Relaxed structures: R-3m MgAl2Se4(0001) on P-3m1 Ge2Sb2Te5(0001)

9 cells of MgAl2Se4(0001) on 7 of Ge2Sb2Te5(0001), with [11-20] along [5-4-10]; the film is strained by −3.4% and −3.4% in the plane and +2.2% along its normal. The learned potential PET-MAD placed the film on the substrate, for up to three pairs of terminations. DFT then relaxed up to 6 Å on each side of the interface, with the rest of the substrate held and the rest of the film rigid, and the same atoms of each slab alone.

The interface (36 Al, 28 Ge, 18 Mg, 28 Sb, 72 Se and 70 Te atoms), relaxed in r2SCAN+rVV10:
252
Lattice="-2.1216 11.0243 0 -8.4865 -7.3495 0 0 0 71.68" pbc="T T F"
Te -8.483 -2.448 6.837
Te -4.24 -2.448 6.837
Te -6.362 1.227 6.837
Te -2.118 1.227 6.837
Te -8.483 4.902 6.837
Te -4.24 4.902 6.837
Te -2.118 8.577 6.837
Sb -8.481 -7.346 8.543
Sb -6.359 -3.671 8.543
Sb -8.481 0.004 8.543
Sb -4.238 0.004 8.543
Sb -6.359 3.679 8.543
Sb -2.116 3.679 8.543
Sb -4.238 7.353 8.543
Te -8.485 -4.897 10.558
Te -6.363 -1.223 10.558
Te -2.12 -1.223 10.558
Te -8.485 2.452 10.558
Te -4.241 2.452 10.558
Te -6.363 6.127 10.558
Te -2.12 6.127 10.558
Ge -8.486 -2.45 12.218
Ge -4.243 -2.45 12.218
Ge -6.365 1.225 12.218
Ge -2.122 1.225 12.218
Ge -8.486 4.9 12.218
Ge -4.243 4.9 12.218
Ge -2.122 8.575 12.218
Te -6.365 -3.675 13.937
Te -8.486 0 13.937
Te -4.243 0 13.937
Te 0 0 13.937
Te -6.365 3.675 13.937
Te -2.122 3.675 13.937
Te -4.243 7.349 13.937
Ge -8.486 -4.9 15.656
Ge -6.365 -1.225 15.656
Ge -2.122 -1.225 15.656
Ge -8.486 2.45 15.656
Ge -4.243 2.45 15.656
Ge -6.365 6.125 15.656
Ge -2.122 6.125 15.656
Te -8.486 -2.45 17.315
Te -4.243 -2.45 17.315
Te -6.365 1.225 17.315
Te -2.122 1.225 17.315
Te -8.486 4.9 17.315
Te -4.243 4.9 17.315
Te -2.122 8.575 17.315
Sb -6.365 -3.675 19.344
Sb -8.486 0 19.344
Sb -4.243 0 19.344
Sb 0 0 19.344
Sb -6.365 3.675 19.344
Sb -2.122 3.675 19.344
Sb -4.243 7.349 19.344
Te -8.486 -4.9 21.047
Te -6.365 -1.225 21.047
Te -2.122 -1.225 21.047
Te -8.486 2.45 21.047
Te -4.243 2.45 21.047
Te -6.365 6.125 21.047
Te -2.122 6.125 21.047
Te -8.486 -2.45 24.157
Te -4.243 -2.45 24.157
Te -6.365 1.225 24.157
Te -2.122 1.225 24.157
Te -8.486 4.9 24.157
Te -4.243 4.9 24.157
Te -2.122 8.575 24.157
Sb -6.365 -3.675 25.86
Sb -8.486 0 25.86
Sb -4.243 0 25.86
Sb 0 0 25.86
Sb -6.365 3.675 25.86
Sb -2.122 3.675 25.86
Sb -4.243 7.349 25.86
Te -8.486 -4.9 27.889
Te -6.365 -1.225 27.889
Te -2.122 -1.225 27.889
Te -8.486 2.45 27.889
Te -4.243 2.45 27.889
Te -6.365 6.125 27.889
Te -2.122 6.125 27.889
Ge -8.486 -2.45 29.549
Ge -4.243 -2.45 29.549
Ge -6.365 1.225 29.549
Ge -2.122 1.225 29.549
Ge -8.486 4.9 29.549
Ge -4.243 4.9 29.549
Ge -2.122 8.575 29.549
Te -6.365 -3.675 31.267
Te -8.486 0 31.267
Te -4.243 0 31.267
Te 0 0 31.267
Te -6.365 3.675 31.267
Te -2.122 3.675 31.267
Te -4.243 7.349 31.267
Ge -8.486 -4.9 32.986
Ge -6.365 -1.225 32.986
Ge -2.122 -1.225 32.986
Ge -8.486 2.45 32.986
Ge -4.243 2.45 32.986
Ge -6.365 6.125 32.986
Ge -2.122 6.125 32.986
Te -2.128 1.227 34.642
Te -8.49 4.899 34.632
Te -8.492 -2.456 34.65
Te -4.241 -2.45 34.659
Te -6.373 1.223 34.657
Te -4.249 4.9 34.662
Te -2.126 8.571 34.651
Sb -6.362 -3.684 36.66
Sb -8.495 -0.006 36.658
Sb -4.241 0.002 36.65
Sb -0.001 0.003 36.664
Sb -6.369 3.677 36.664
Sb -2.122 3.676 36.675
Sb -4.24 7.345 36.677
Te -6.358 -1.239 38.337
Te -8.483 -4.905 38.376
Te -2.108 -1.202 38.362
Te -8.513 2.444 38.359
Te -4.267 2.469 38.358
Te -6.367 6.129 38.373
Te -2.124 6.109 38.38
Se -5.907 -4.532 41.966
Se -3.083 -2.101 41.977
Se -6.609 -0.85 42.015
Se -0.237 0.358 41.955
Se -3.767 1.573 41.993
Se -7.29 2.818 41.982
Se -0.948 4.048 41.962
Se -4.476 5.259 41.953
Se -1.653 7.727 41.964
Al -8.028 -4.946 43.08
Al -5.198 -2.501 43.103
Al -8.741 -1.261 43.096
Al -2.351 -0.063 43.09
Al -5.888 1.188 43.113
Al -9.424 2.413 43.084
Al -3.064 3.629 43.085
Al -6.597 4.867 43.084
Al -3.774 7.299 43.082
Se -8.022 -4.941 45.359
Se -5.192 -2.493 45.377
Se -8.731 -1.266 45.372
Se -2.36 -0.046 45.367
Se -5.896 1.186 45.386
Se -9.432 2.41 45.361
Se -3.07 3.634 45.362
Se -6.604 4.862 45.362
Se -3.776 7.307 45.36
Mg -5.898 -4.533 46.849
Mg -3.069 -2.083 46.849
Mg -6.605 -0.858 46.849
Mg -0.24 0.367 46.849
Mg -3.777 1.592 46.849
Mg -7.313 2.817 46.849
Mg -0.948 4.042 46.849
Mg -4.484 5.267 46.849
Mg -1.655 7.716 46.849
Se -7.312 -2.9 48.324
Se -4.483 -0.45 48.324
Se -8.02 0.775 48.324
Se -1.655 2 48.324
Se -5.191 3.224 48.324
Se -8.727 4.449 48.324
Se -2.362 5.674 48.324
Se -5.898 6.899 48.324
Se -3.069 9.349 48.324
Al -7.31 -2.9 50.605
Al -4.481 -0.45 50.605
Al -8.017 0.775 50.605
Al -1.652 2 50.605
Al -5.188 3.225 50.605
Al -8.724 4.45 50.605
Al -2.359 5.675 50.605
Al -5.895 6.9 50.605
Al -3.066 9.35 50.605
Se -5.896 -4.533 51.719
Se -3.067 -2.083 51.719
Se -6.603 -0.858 51.719
Se -0.238 0.366 51.719
Se -3.774 1.591 51.719
Se -7.31 2.816 51.719
Se -0.945 4.041 51.719
Se -4.481 5.266 51.719
Se -1.653 7.716 51.719
Se -7.309 -2.899 55.123
Se -4.48 -0.449 55.123
Se -8.016 0.776 55.123
Se -1.652 2.001 55.123
Se -5.188 3.225 55.123
Se -8.724 4.45 55.123
Se -2.359 5.675 55.123
Se -5.895 6.9 55.123
Se -3.066 9.35 55.123
Al -5.895 -4.532 56.238
Al -3.066 -2.082 56.238
Al -6.602 -0.857 56.238
Al -0.237 0.367 56.238
Al -3.773 1.592 56.238
Al -7.31 2.817 56.238
Al -0.945 4.042 56.238
Al -4.481 5.267 56.238
Al -1.652 7.717 56.238
Se -5.899 -4.533 58.517
Se -3.07 -2.083 58.517
Se -6.606 -0.858 58.517
Se -0.242 0.367 58.517
Se -3.778 1.592 58.517
Se -7.314 2.817 58.517
Se -0.949 4.042 58.517
Se -4.485 5.267 58.517
Se -1.656 7.717 58.517
Mg -7.313 -2.9 59.995
Mg -4.484 -0.45 59.995
Mg -8.02 0.775 59.995
Mg -1.655 2 59.995
Mg -5.191 3.225 59.995
Mg -8.727 4.45 59.995
Mg -2.362 5.675 59.995
Mg -5.898 6.9 59.995
Mg -3.069 9.35 59.995
Se -8.019 -4.943 61.468
Se -5.19 -2.493 61.468
Se -8.726 -1.268 61.468
Se -2.361 -0.043 61.468
Se -5.897 1.182 61.468
Se -9.433 2.407 61.468
Se -3.068 3.632 61.468
Se -6.604 4.857 61.468
Se -3.776 7.306 61.468
Al -8.015 -4.962 63.744
Al -5.186 -2.512 63.744
Al -8.723 -1.287 63.744
Al -2.358 -0.062 63.744
Al -5.894 1.163 63.744
Al -9.43 2.388 63.744
Al -3.065 3.613 63.744
Al -6.601 4.838 63.744
Al -3.772 7.287 63.744
Se -7.308 -2.921 64.861
Se -4.479 -0.471 64.861
Se -8.015 0.754 64.861
Se -1.65 1.979 64.861
Se -5.186 3.204 64.861
Se -8.722 4.429 64.861
Se -2.357 5.654 64.861
Se -5.893 6.879 64.861
Se -3.064 9.328 64.861

The strained slab of R-3m MgAl2Se4(0001) alone (36 Al, 18 Mg and 72 Se atoms), relaxed in r2SCAN+rVV10:
126
Lattice="-2.1216 11.0243 0 -8.4865 -7.3495 0 0 0 36" pbc="T T F"
Se -5.895 -4.536 6.58
Se -3.07 -2.081 6.577
Se -6.605 -0.855 6.575
Se -0.232 0.37 6.581
Se -3.777 1.589 6.575
Se -7.314 2.814 6.58
Se -0.949 4.045 6.579
Se -4.484 5.269 6.58
Se -1.658 7.715 6.575
Al -8.019 -4.936 7.693
Al -5.192 -2.491 7.69
Al -8.726 -1.264 7.693
Al -2.358 -0.04 7.689
Al -5.898 1.186 7.689
Al -9.431 2.405 7.694
Al -3.071 3.633 7.691
Al -6.603 4.853 7.694
Al -3.777 7.308 7.693
Se -8.021 -4.937 9.968
Se -5.193 -2.487 9.968
Se -8.729 -1.262 9.969
Se -2.363 -0.038 9.968
Se -5.9 1.187 9.968
Se -9.436 2.412 9.969
Se -3.071 3.638 9.969
Se -6.607 4.862 9.968
Se -3.778 7.312 9.968
Mg -5.9 -4.528 11.451
Mg -3.071 -2.078 11.451
Mg -6.607 -0.853 11.451
Mg -0.242 0.372 11.451
Mg -3.778 1.597 11.451
Mg -7.314 2.822 11.451
Mg -0.95 4.047 11.451
Mg -4.486 5.272 11.451
Mg -1.657 7.721 11.451
Se -7.314 -2.895 12.927
Se -4.485 -0.445 12.927
Se -8.021 0.779 12.927
Se -1.656 2.004 12.927
Se -5.192 3.229 12.927
Se -8.728 4.454 12.927
Se -2.364 5.679 12.927
Se -5.9 6.904 12.927
Se -3.071 9.354 12.927
Al -7.311 -2.895 15.207
Al -4.483 -0.445 15.207
Al -8.019 0.78 15.207
Al -1.654 2.005 15.207
Al -5.19 3.23 15.207
Al -8.726 4.455 15.207
Al -2.361 5.68 15.207
Al -5.897 6.905 15.207
Al -3.068 9.355 15.207
Se -5.898 -4.528 16.321
Se -3.069 -2.079 16.321
Se -6.605 -0.853 16.321
Se -0.24 0.371 16.321
Se -3.776 1.596 16.321
Se -7.312 2.821 16.321
Se -0.947 4.046 16.321
Se -4.483 5.271 16.321
Se -1.654 7.721 16.321
Se -7.311 -2.894 19.725
Se -4.482 -0.444 19.725
Se -8.018 0.781 19.725
Se -1.653 2.005 19.725
Se -5.189 3.23 19.725
Se -8.726 4.455 19.725
Se -2.361 5.68 19.725
Se -5.897 6.905 19.725
Se -3.068 9.355 19.725
Al -5.897 -4.527 20.84
Al -3.068 -2.078 20.84
Al -6.604 -0.853 20.84
Al -0.239 0.372 20.84
Al -3.775 1.597 20.84
Al -7.311 2.822 20.84
Al -0.947 4.047 20.84
Al -4.483 5.272 20.84
Al -1.654 7.722 20.84
Se -5.901 -4.528 23.119
Se -3.072 -2.078 23.119
Se -6.608 -0.853 23.119
Se -0.243 0.372 23.119
Se -3.779 1.597 23.119
Se -7.315 2.822 23.119
Se -0.951 4.047 23.119
Se -4.487 5.272 23.119
Se -1.658 7.722 23.119
Mg -7.314 -2.895 24.597
Mg -4.486 -0.445 24.597
Mg -8.022 0.78 24.597
Mg -1.657 2.005 24.597
Mg -5.193 3.23 24.597
Mg -8.729 4.455 24.597
Mg -2.364 5.68 24.597
Mg -5.9 6.905 24.597
Mg -3.071 9.355 24.597
Se -8.021 -4.938 26.07
Se -5.192 -2.488 26.07
Se -8.728 -1.263 26.07
Se -2.363 -0.038 26.07
Se -5.899 1.187 26.07
Se -9.435 2.412 26.07
Se -3.07 3.637 26.07
Se -6.606 4.861 26.07
Se -3.777 7.311 26.07
Al -8.017 -4.957 28.347
Al -5.188 -2.507 28.347
Al -8.724 -1.282 28.347
Al -2.359 -0.057 28.347
Al -5.896 1.168 28.347
Al -9.431 2.393 28.347
Al -3.067 3.618 28.347
Al -6.603 4.843 28.347
Al -3.774 7.292 28.347
Se -7.31 -2.916 29.464
Se -4.481 -0.466 29.464
Se -8.017 0.759 29.464
Se -1.652 1.984 29.464
Se -5.188 3.209 29.464
Se -8.724 4.434 29.464
Se -2.359 5.659 29.464
Se -5.895 6.883 29.464
Se -3.066 9.333 29.464
